Relaxed structures from a DFT study of randomly placed interstitial C atoms in Ru (P63/mmc); 12.0 per 100 lattice sites

They can include metastable forms, forms that only their symmetry keeps from distorting, and reference structures, such as a clean host or a free molecule. Many lattices were held, and may come from another functional. Learned potentials proposed many of the starting structures, and made any amorphous part.

A periodic cell (23 C and 192 Ru atoms), relaxed in PBEsol with the lattice free:
215
Lattice="5.4681 -9.479 -8.7197 10.9714 0.0041 8.7377 -5.4703 -9.4747 8.7135" pbc="T T T"
C 5.495 -9.5 -6.56
Ru 5.448 -11.181 -5.441
Ru 4.058 -8.668 -5.427
Ru 6.939 -8.631 -5.438
Ru 5.412 -12.68 -3.322
Ru 4.147 -10.233 -3.274
Ru 6.786 -10.239 -3.331
Ru 9.607 -10.131 -3.283
Ru 2.82 -7.976 -3.286
Ru 5.469 -7.871 -3.35
Ru 8.222 -7.888 -3.285
Ru 4.184 -5.487 -3.272
Ru 2.803 -12.72 -3.245
C 1.386 -7.093 -2.18
C 1.384 -16.583 -2.137
Ru 6.742 -13.378 -1.188
Ru 2.738 -11.153 -1.154
Ru 5.462 -11.109 -1.184
Ru 8.099 -11.114 -1.235
Ru 6.777 -8.633 -1.214
Ru 12.411 -8.599 -1.173
Ru 9.593 -8.531 -1.172
Ru 5.5 -6.341 -1.166
Ru 2.866 -6.235 -1.156
Ru 4.092 -13.461 -1.115
Ru 11.061 -11.09 -1.149
Ru 4.215 -8.663 -1.145
Ru 8.22 -6.278 -1.124
Ru 1.375 -3.903 -1.092
Ru 4.139 -3.949 -1.118
Ru 2.815 -15.771 -1.031
Ru 1.353 -13.386 -1.046
Ru 1.22 -8.72 -1.026
C 8.083 -14.216 0.007
C 9.596 -11.847 -0.023
C 2.732 -9.502 -0.023
C 8.182 -9.455 -0.05
C 11.068 -9.412 -0.007
Ru 4.196 -5.575 0.94
Ru 15.007 -10.294 1.031
Ru 5.481 -7.877 1.011
Ru 1.265 -5.606 1.033
Ru 6.844 -5.527 1.013
Ru 9.57 -5.478 1.03
Ru 2.78 -3.06 0.994
Ru 5.517 -3.119 1.027
Ru 2.796 -17.395 1.113
Ru -0.015 -17.277 1.072
Ru 1.284 -15.05 1.07
Ru 4.211 -15.038 1.122
Ru -0.057 -12.617 1.095
Ru 2.766 -12.577 1.065
Ru 5.41 -12.613 1.052
Ru 4.148 -10.341 1.105
Ru 6.756 -10.259 1.065
Ru 12.448 -10.35 1.121
Ru 13.782 -7.887 1.097
Ru 2.735 -7.828 1.062
Ru 8.185 -7.802 1.121
Ru -0.028 -3.189 1.059
Ru 1.475 -0.866 1.059
Ru 6.76 -15.087 1.22
Ru 8.29 -12.676 1.241
Ru 11.043 -12.623 1.248
Ru 1.308 -10.375 1.168
Ru 9.653 -10.218 1.221
Ru -0.044 -7.872 1.179
Ru 10.859 -7.816 1.161
C 2.731 -4.774 2.082
C 2.721 -14.213 2.189
C 12.332 -7.065 2.238
C 6.849 -11.848 2.276
Ru 5.407 -6.415 3.125
Ru -1.383 -8.733 3.226
Ru 1.346 -8.725 3.239
Ru 4.072 -8.736 3.171
Ru 6.811 -8.731 3.233
Ru 2.678 -6.45 3.235
Ru -0.074 -6.339 3.245
Ru 8.323 -6.235 3.213
Ru -1.341 -3.982 3.237
Ru 4.135 -3.95 3.196
Ru 1.253 -3.93 3.198
Ru 6.967 -3.891 3.164
Ru 4.101 -18.121 3.258
Ru 2.756 -15.883 3.315
Ru -0.021 -15.745 3.286
Ru 12.37 -13.542 3.296
Ru -1.329 -13.446 3.304
Ru 1.286 -13.362 3.316
Ru -0.043 -11.094 3.308
Ru 2.732 -11.062 3.309
Ru 13.772 -11.024 3.301
Ru 9.533 -8.709 3.334
Ru 12.367 -8.747 3.316
Ru 13.797 -6.241 3.35
Ru 9.585 -3.957 3.269
Ru 2.72 -1.514 3.259
Ru 5.56 -1.515 3.254
Ru 5.499 -15.798 3.387
Ru 8.168 -15.732 3.417
Ru 6.798 -13.515 3.444
Ru 4.144 -13.413 3.378
Ru 9.592 -13.439 3.427
Ru 5.353 -11.058 3.366
Ru 8.286 -10.998 3.443
Ru 10.864 -10.966 3.361
Ru 10.9 -6.18 3.363
C 12.325 -11.856 4.389
C 6.867 -7.085 4.377
C 5.546 -4.804 4.372
C 4.115 -2.355 4.46
Ru 2.786 -8.035 5.332
Ru 4.019 -5.649 5.319
Ru 1.308 -5.459 5.326
Ru 5.487 -17.358 5.416
Ru 8.209 -17.336 5.392
Ru 2.726 -12.66 5.449
Ru 1.344 -10.325 5.398
Ru 4.09 -10.292 5.435
Ru -0.095 -7.973 5.358
Ru 5.354 -8.001 5.358
Ru -2.63 -7.937 5.409
Ru 10.93 -7.921 5.4
Ru -1.39 -5.506 5.419
Ru 2.55 -3.217 5.35
Ru 5.734 -3.098 5.443
Ru 8.321 -3.106 5.411
Ru 6.929 -0.749 5.404
Ru 1.373 -14.985 5.451
Ru 4.108 -15.004 5.478
Ru 9.568 -14.964 5.488
Ru 12.329 -14.942 5.48
Ru 8.234 -12.675 5.528
Ru -2.711 -12.638 5.465
Ru -0.002 -12.638 5.473
Ru 5.46 -12.633 5.542
Ru 6.739 -10.345 5.497
Ru -1.352 -10.245 5.47
Ru 9.676 -10.241 5.531
Ru 12.324 -10.194 5.522
Ru 8.327 -7.802 5.496
Ru 7.069 -5.406 5.527
Ru 9.613 -5.447 5.509
Ru 12.357 -5.39 5.489
Ru 11 -3.19 5.472
Ru 6.837 -14.998 5.555
Ru 10.886 -12.673 5.563
C 1.379 -7.112 6.47
C 8.18 -9.477 6.594
Ru 4.032 -3.901 7.391
Ru 5.564 -6.386 7.513
Ru 2.81 -6.294 7.535
Ru 9.49 -18.085 7.626
Ru 5.465 -15.763 7.614
Ru 8.23 -15.793 7.631
Ru 1.386 -13.398 7.607
Ru 4.092 -13.421 7.595
Ru 6.86 -13.393 7.62
Ru -2.669 -11.067 7.578
Ru -0.002 -11.059 7.598
Ru 2.722 -11.122 7.565
Ru 5.448 -11.092 7.635
Ru 1.292 -8.761 7.595
Ru 4.28 -8.728 7.565
Ru -0.095 -6.318 7.623
Ru 8.243 -1.602 7.616
Ru 10.866 -15.719 7.656
Ru 9.58 -13.437 7.688
Ru 8.247 -11.149 7.705
Ru 10.953 -11.098 7.7
Ru -3.975 -8.763 7.711
Ru -1.339 -8.719 7.666
Ru 6.814 -8.598 7.688
Ru 8.29 -6.31 7.719
Ru 10.875 -6.316 7.68
Ru 6.967 -3.91 7.662
Ru 9.633 -3.932 7.661
Ru 11.004 -1.671 7.662
Ru 9.623 -8.666 7.801
C 2.765 -9.461 8.735
C 5.493 -4.739 8.707
C 4.163 -7.138 8.783
Ru 6.845 -14.941 9.743
Ru 2.776 -12.652 9.765
Ru 5.416 -12.669 9.758
Ru 8.305 -12.726 9.831
Ru -1.35 -10.282 9.799
Ru 1.309 -10.306 9.833
Ru 6.836 -10.153 9.822
Ru 8.302 -3.122 9.831
Ru 9.641 -14.983 9.853
Ru 4.168 -10.316 9.861
Ru 9.654 -10.276 9.862
Ru -0.005 -7.853 9.872
Ru 8.202 -7.902 9.888
Ru 6.927 -5.55 9.857
Ru 9.598 -5.518 9.855
Ru 5.582 -7.919 9.955
Ru 2.641 -7.831 9.976
Ru 4.053 -5.545 10.046
C 6.852 -11.819 10.898
Ru 6.868 -13.474 12.041
Ru 2.763 -11.05 11.964
Ru 8.319 -11.026 12.026
Ru 1.365 -8.687 12.041
Ru 4.117 -8.708 12.006
Ru 8.22 -6.326 12.042
Ru 5.433 -11.002 12.073
Ru 6.881 -8.668 12.066
Ru 5.519 -6.278 12.063
Ru 5.399 -7.818 14.117
Ru 4.053 -10.253 14.158
Ru 6.969 -10.333 14.171
C 5.505 -9.489 15.282

A periodic cell (23 C and 192 Ru atoms), relaxed in PBEsol with the lattice free:
215
Lattice="-8.189 9.4532 -4.3686 -2.7281 4.7514 13.158 10.9164 9.459 0.0172" pbc="T T T"
Ru -5.483 10.994 -3.37
Ru -6.808 8.652 -3.294
Ru -2.71 11.03 -3.276
Ru -4.072 13.35 -3.309
Ru 1.38 18.067 -3.271
Ru -1.364 13.427 -3.222
Ru 0 15.778 -3.228
Ru 2.747 15.769 -3.217
Ru 1.378 13.441 -3.143
Ru -5.509 12.519 -1.271
Ru -1.366 5.521 -1.185
Ru 2.644 7.788 -1.164
Ru -0.034 7.857 -1.173
Ru -6.793 10.195 -1.163
Ru -4.124 10.177 -1.221
Ru -1.355 10.229 -1.169
Ru 1.273 10.311 -1.174
Ru 4.186 10.337 -1.157
Ru -4.12 5.528 -1.144
Ru 1.314 5.505 -1.142
Ru -5.463 7.89 -1.13
Ru -2.753 7.898 -1.146
Ru 6.801 10.254 -1.083
Ru -2.635 12.649 -1.119
Ru -0.011 12.621 -1.098
Ru 5.46 12.618 -1.087
Ru 8.175 12.63 -1.094
Ru 2.751 12.66 -1.109
Ru -1.334 14.955 -1.053
Ru 1.375 15.029 -1.09
Ru 4.087 14.979 -1.105
Ru 2.752 17.321 -1.109
Ru 0.023 17.358 -1.086
C 2.711 9.481 -0.072
C 4.141 7.068 0.027
C -4.108 11.777 -0.01
C -5.501 14.128 -0.015
Ru -2.701 6.264 0.907
Ru 0.096 1.486 1.006
Ru 1.368 3.962 0.954
Ru -1.362 4.053 0.966
Ru 2.637 6.231 1.018
Ru -0.032 6.32 0.954
Ru 1.254 8.623 1.022
Ru -6.863 8.718 1.046
Ru -1.317 8.701 0.952
Ru -4.106 8.779 0.999
Ru -8.106 10.977 1.044
Ru -0.103 11.022 0.99
Ru 8.109 10.983 1.036
Ru 4.113 13.434 1.045
Ru 6.776 13.42 1.006
Ru 1.387 13.503 1.016
Ru 5.367 15.737 1.022
Ru 5.583 6.258 1.103
Ru 6.89 8.709 1.071
Ru 4.201 8.79 1.134
Ru -5.56 10.988 1.133
Ru -2.652 10.994 1.098
Ru 2.844 11.075 1.082
Ru 5.487 11.07 1.09
Ru -1.352 13.448 1.092
Ru 0.005 15.747 1.092
Ru 2.734 15.782 1.1
Ru -1.387 18.111 1.073
Ru 1.421 18.061 1.073
Ru -4.031 13.404 1.206
Ru -2.646 15.763 1.183
Ru -6.821 13.338 1.265
C -1.347 2.365 2.119
C -4.109 7.146 2.125
C -9.505 11.78 2.215
C 1.336 11.821 2.153
C 0.023 18.914 2.243
Ru -1.355 5.596 3.115
Ru 1.353 5.551 3.102
Ru -2.593 7.922 3.131
Ru 8.08 12.689 3.132
Ru 0.124 3.11 3.197
Ru -4.095 5.458 3.162
Ru 4.178 5.478 3.181
Ru 0.05 7.908 3.216
Ru 2.664 7.945 3.196
Ru 5.586 7.874 3.207
Ru -5.566 7.959 3.232
Ru 9.62 10.134 3.23
Ru -1.264 10.173 3.21
Ru 6.779 10.212 3.217
Ru 4.133 10.289 3.247
Ru 5.44 12.652 3.183
Ru -1.323 14.978 3.241
Ru 1.377 15.016 3.245
Ru 4.05 14.95 3.204
Ru 1.389 10.151 3.288
Ru -4.187 10.317 3.259
Ru -2.76 12.686 3.329
Ru -0.004 12.709 3.304
Ru 2.778 12.688 3.285
Ru -4.156 14.952 3.343
Ru 2.766 17.337 3.304
Ru -6.817 10.234 3.383
Ru -5.426 12.575 3.409
Ru -2.712 17.337 3.358
Ru -0.019 17.279 3.37
Ru -8.175 12.47 3.486
Ru 1.455 19.644 3.46
C 4.106 7.139 4.329
C -0.028 4.753 4.374
C -2.75 9.446 4.403
C -1.365 11.787 4.451
C -8.169 14.17 4.488
Ru -2.705 6.381 5.349
Ru 8.154 11.056 5.263
Ru 6.816 13.384 5.311
Ru -1.451 3.907 5.38
Ru 5.445 11.042 5.364
Ru 2.764 11.122 5.409
Ru -2.707 15.614 5.414
Ru -0.014 15.587 5.443
Ru 2.733 15.743 5.418
Ru 5.338 15.841 5.374
Ru 2.695 6.306 5.534
Ru 0.012 6.423 5.499
Ru -1.275 8.627 5.53
Ru 1.276 8.648 5.453
Ru -4.212 8.732 5.537
Ru 4.202 8.725 5.475
Ru -4.118 13.375 5.533
Ru 1.418 13.398 5.537
Ru 4 13.41 5.461
Ru -4.106 18.236 5.532
Ru 4.069 18.162 5.527
Ru -5.524 11.045 5.564
Ru 0.103 11.041 5.554
Ru -2.906 11.085 5.609
Ru -1.384 13.429 5.609
Ru -5.484 15.744 5.559
Ru -1.36 18.237 5.598
Ru 1.381 18.223 5.599
Ru -8.201 10.99 5.66
Ru -9.632 13.37 5.672
Ru -6.706 13.405 5.651
Ru 0.005 20.485 5.694
C -2.734 4.812 6.583
C -4.127 7.091 6.619
C 2.73 9.449 6.602
C 6.779 11.79 6.636
C 5.418 14.23 6.59
C -1.34 16.547 6.62
C 1.352 16.546 6.648
C -4.023 16.563 6.656
Ru 1.413 5.61 7.714
Ru -0.035 7.818 7.722
Ru -6.84 10.229 7.749
Ru -1.468 10.274 7.692
Ru -8.167 12.615 7.75
Ru 0.01 12.682 7.712
Ru -1.389 5.608 7.783
Ru 2.781 7.804 7.76
Ru -5.536 7.937 7.819
Ru -2.709 7.927 7.767
Ru 6.71 10.19 7.832
Ru -4.138 10.28 7.778
Ru 4.126 10.317 7.802
Ru 1.407 10.378 7.756
Ru -5.435 12.609 7.77
Ru -2.738 12.638 7.763
Ru 2.711 12.656 7.775
Ru -4.113 14.884 7.767
Ru -1.379 14.921 7.809
Ru 1.402 14.905 7.793
Ru -6.825 14.968 7.768
Ru 4.06 15 7.823
Ru -5.495 17.399 7.77
Ru 2.793 17.394 7.809
Ru 1.373 19.745 7.799
Ru -1.366 19.753 7.805
Ru 0.01 22.069 7.801
Ru 5.377 12.597 7.875
Ru 8.136 12.63 7.902
Ru -2.673 17.495 7.878
Ru -0.03 17.497 7.884
Ru 6.806 14.939 7.964
C -0.01 9.485 8.827
Ru -6.817 13.386 9.841
Ru 1.424 8.611 9.923
Ru -4.089 8.684 9.919
Ru -8.19 11.056 9.902
Ru -5.486 11.052 9.895
Ru -2.778 11.068 9.872
Ru -0.043 11.179 9.883
Ru -4.103 13.403 9.899
Ru -1.376 13.412 9.882
Ru 1.356 13.411 9.918
Ru -2.758 15.795 9.898
Ru 0.002 15.805 9.926
Ru 2.737 15.819 9.933
Ru -2.744 6.354 10.015
Ru 0.03 6.364 10.044
Ru -1.45 8.62 9.971
Ru 5.466 11.038 10.041
Ru 2.794 11.1 9.951
Ru 4.074 13.458 9.966
Ru 5.426 15.799 10.02
Ru 1.392 18.17 9.96
Ru 4.074 18.164 9.974
Ru 6.823 13.398 10.075
Ru 1.363 10.181 12.03
Ru -1.365 5.515 12.078
Ru -2.76 7.881 12.081
Ru 0.029 7.909 12.112
Ru 4.138 10.279 12.11
Ru 5.451 12.642 12.121
Ru 2.844 12.69 12.064
Ru 6.823 14.994 12.106

A periodic cell (23 C and 192 Ru atoms), relaxed in PBEsol with the lattice free:
215
Lattice="1.3585 -2.3568 13.0879 -12.3187 -7.1026 0.0041 6.8569 -11.858 -4.3832" pbc="T T T"
Ru 1.34 -14.882 -3.371
Ru 2.762 -12.661 -3.404
Ru -0.004 -12.579 -3.39
Ru 5.507 -12.613 -3.353
Ru -5.453 -17.348 -3.284
Ru -1.379 -14.946 -3.253
Ru 4.236 -10.305 -3.303
Ru -2.704 -17.377 -3.22
Ru -4.133 -14.957 -3.195
C 2.741 -9.478 -2.236
Ru 1.326 -13.369 -1.258
Ru -4.124 -18.136 -1.153
Ru 4.22 -13.481 -1.225
Ru -1.427 -13.355 -1.163
Ru -8.191 -11.091 -1.157
Ru 2.7 -11.119 -1.152
Ru 5.614 -11.052 -1.151
Ru -4.122 -8.839 -1.164
Ru -5.485 -15.787 -1.096
Ru -0.048 -15.773 -1.124
Ru -2.818 -15.742 -1.129
Ru -6.839 -13.435 -1.1
Ru -4.101 -13.406 -1.086
Ru -5.487 -11.067 -1.108
Ru -2.735 -11.06 -1.129
Ru -0.084 -11.049 -1.118
Ru -6.92 -8.731 -1.123
Ru -1.282 -8.732 -1.061
Ru 4.182 -8.605 -1.087
Ru -2.565 -6.389 -1.107
Ru 0.093 -6.372 -1.059
Ru 2.786 -6.307 -1.076
Ru 1.4 -3.964 -1.1
Ru 1.338 -8.635 -1.035
C -4.125 -7.203 -0.101
C -2.681 -4.683 -0.076
C 2.752 -14.199 -0.027
C 4.176 -11.815 -0.01
C -1.398 -16.637 0.068
C 0.007 -14.173 0.07
C 1.267 -11.802 0.104
Ru -5.446 -17.366 1.048
Ru -5.487 -12.661 1.023
Ru -8.182 -12.609 1.03
Ru -6.927 -10.303 1.001
Ru -5.59 -7.898 1.048
Ru -6.972 -5.573 1.034
Ru -4.133 -5.538 0.998
Ru 1.416 -5.536 1.028
Ru -2.678 -3.032 1.018
Ru -2.857 -17.421 1.124
Ru -6.864 -14.982 1.081
Ru -4.151 -14.978 1.065
Ru -2.755 -12.598 1.054
Ru -4.032 -10.352 1.056
Ru -9.537 -10.286 1.053
Ru -1.405 -10.281 1.069
Ru 4.108 -10.159 1.134
Ru -2.631 -7.978 1.063
Ru -10.927 -7.902 1.114
Ru -8.243 -7.892 1.051
Ru 0.013 -7.905 1.124
Ru 2.758 -7.9 1.106
Ru -1.228 -5.547 1.102
Ru 0.059 -3.167 1.097
Ru 1.426 -15.085 1.218
Ru -1.514 -14.902 1.172
Ru 5.52 -12.642 1.182
Ru 1.381 -10.155 1.193
Ru -0.158 -12.594 1.287
Ru 2.75 -12.584 1.289
C -5.516 -4.728 2.145
C -5.496 -9.52 2.174
Ru -1.419 -18.182 3.221
Ru -4.144 -18.123 3.241
Ru -5.5 -15.86 3.167
Ru -6.899 -13.373 3.197
Ru -4.06 -13.373 3.207
Ru -8.185 -11.099 3.219
Ru -1.391 -8.814 3.219
Ru 4.111 -8.691 3.242
Ru -9.489 -8.634 3.23
Ru -2.823 -6.32 3.202
Ru 0.154 -6.273 3.207
Ru 2.782 -6.298 3.199
Ru 1.405 -4.019 3.155
Ru -1.351 -3.903 3.172
Ru -0.047 -1.548 3.164
Ru -2.754 -15.796 3.265
Ru 2.857 -15.757 3.313
Ru -0.141 -15.726 3.278
Ru 4.103 -13.469 3.344
Ru 6.828 -13.415 3.27
Ru -5.491 -11.155 3.283
Ru -2.71 -11.09 3.292
Ru 5.476 -11.02 3.274
Ru -6.932 -8.666 3.348
Ru -4.057 -8.661 3.283
Ru 1.431 -8.696 3.281
Ru -8.22 -6.422 3.265
Ru -5.441 -6.389 3.336
Ru -4.01 -3.981 3.253
Ru -1.431 -13.431 3.385
Ru 1.351 -13.387 3.378
Ru -0.001 -11.018 3.361
Ru 2.753 -11.024 3.363
C 1.338 -16.569 4.324
C -5.476 -14.222 4.349
C -10.91 -9.471 4.342
C -1.355 -7.097 4.28
Ru -4.01 -19.804 5.277
Ru -5.495 -17.255 5.4
Ru -2.752 -17.26 5.389
Ru -1.448 -15.01 5.436
Ru -8.2 -12.597 5.437
Ru -2.765 -12.624 5.415
Ru -0.007 -12.615 5.443
Ru 5.361 -12.63 5.415
Ru -9.445 -10.321 5.433
Ru -6.842 -10.306 5.447
Ru -4.119 -10.286 5.386
Ru -1.39 -10.303 5.421
Ru 1.391 -10.28 5.423
Ru 0.017 -8.008 5.396
Ru -5.481 -7.895 5.429
Ru 2.853 -7.913 5.383
Ru 1.512 -5.512 5.39
Ru -1.439 -5.431 5.385
Ru -0.083 -3.071 5.444
Ru -0.103 -17.32 5.457
Ru -6.898 -15.051 5.508
Ru -4.055 -15.048 5.508
Ru 4.146 -14.967 5.52
Ru 1.315 -14.905 5.481
Ru -5.478 -12.566 5.509
Ru 2.73 -12.642 5.465
Ru 4.099 -10.21 5.45
Ru -2.775 -7.951 5.466
Ru -8.208 -7.899 5.498
Ru -11.014 -7.795 5.494
Ru -6.765 -5.591 5.53
Ru -4.15 -5.536 5.457
Ru -2.725 -3.174 5.525
C -5.463 -18.882 6.473
C -2.648 -18.905 6.517
C 1.436 -7.171 6.567
C 0.004 -4.69 6.556
Ru -2.867 -11.133 7.532
Ru -9.579 -8.724 7.524
Ru -6.822 -8.7 7.545
Ru 2.707 -15.774 7.579
Ru -1.401 -13.509 7.557
Ru -4.146 -13.437 7.637
Ru 1.365 -13.398 7.582
Ru 4.084 -13.405 7.628
Ru 6.735 -13.42 7.634
Ru -8.214 -11.09 7.602
Ru -5.501 -11.081 7.632
Ru 0.132 -11.02 7.568
Ru 2.746 -11.034 7.598
Ru -4.207 -8.712 7.553
Ru -1.25 -8.7 7.589
Ru -5.472 -6.43 7.615
Ru -2.765 -6.297 7.594
Ru -4.079 -18.018 7.731
Ru -5.477 -15.767 7.684
Ru -2.743 -15.758 7.691
Ru -0.053 -15.733 7.66
Ru -6.856 -13.416 7.651
Ru 5.436 -11.016 7.654
Ru 1.45 -8.826 7.69
Ru 4.147 -8.698 7.657
Ru -0.006 -6.339 7.686
Ru 2.865 -6.292 7.694
Ru -1.449 -3.888 7.727
Ru 1.468 -3.885 7.661
Ru -1.429 -18.006 7.802
C -1.368 -11.866 8.664
C -2.748 -9.493 8.702
C -1.373 -7.111 8.861
Ru -8.22 -8.019 9.649
Ru 2.636 -12.654 9.714
Ru -6.833 -15.007 9.816
Ru -4.115 -14.986 9.823
Ru -1.4 -14.998 9.803
Ru -2.829 -12.726 9.812
Ru -5.474 -12.646 9.797
Ru 0.06 -12.646 9.791
Ru -9.487 -10.307 9.768
Ru -6.862 -10.325 9.761
Ru -4.225 -10.291 9.846
Ru 4.118 -10.142 9.805
Ru -5.493 -7.977 9.77
Ru 2.786 -7.914 9.836
Ru -4.04 -5.561 9.824
Ru 1.452 -5.526 9.811
Ru -0.069 -3.227 9.801
Ru -5.461 -17.329 9.855
Ru -8.195 -12.633 9.853
Ru -1.246 -10.261 9.863
Ru 1.397 -10.248 9.866
Ru -2.894 -7.901 9.921
Ru 0.171 -7.945 9.884
Ru -1.404 -5.42 9.926
C -6.884 -7.115 10.944
C 1.369 -2.441 10.943
Ru 0.162 -6.262 11.948
Ru -8.189 -11.074 12.007
Ru -6.901 -8.815 12.002
Ru -4.272 -8.652 11.959
Ru -5.455 -6.225 12.036
Ru -2.875 -6.186 11.999
Ru 1.418 -4.06 12.049
Ru -1.385 -3.879 12.012
Ru -9.515 -8.705 12.09
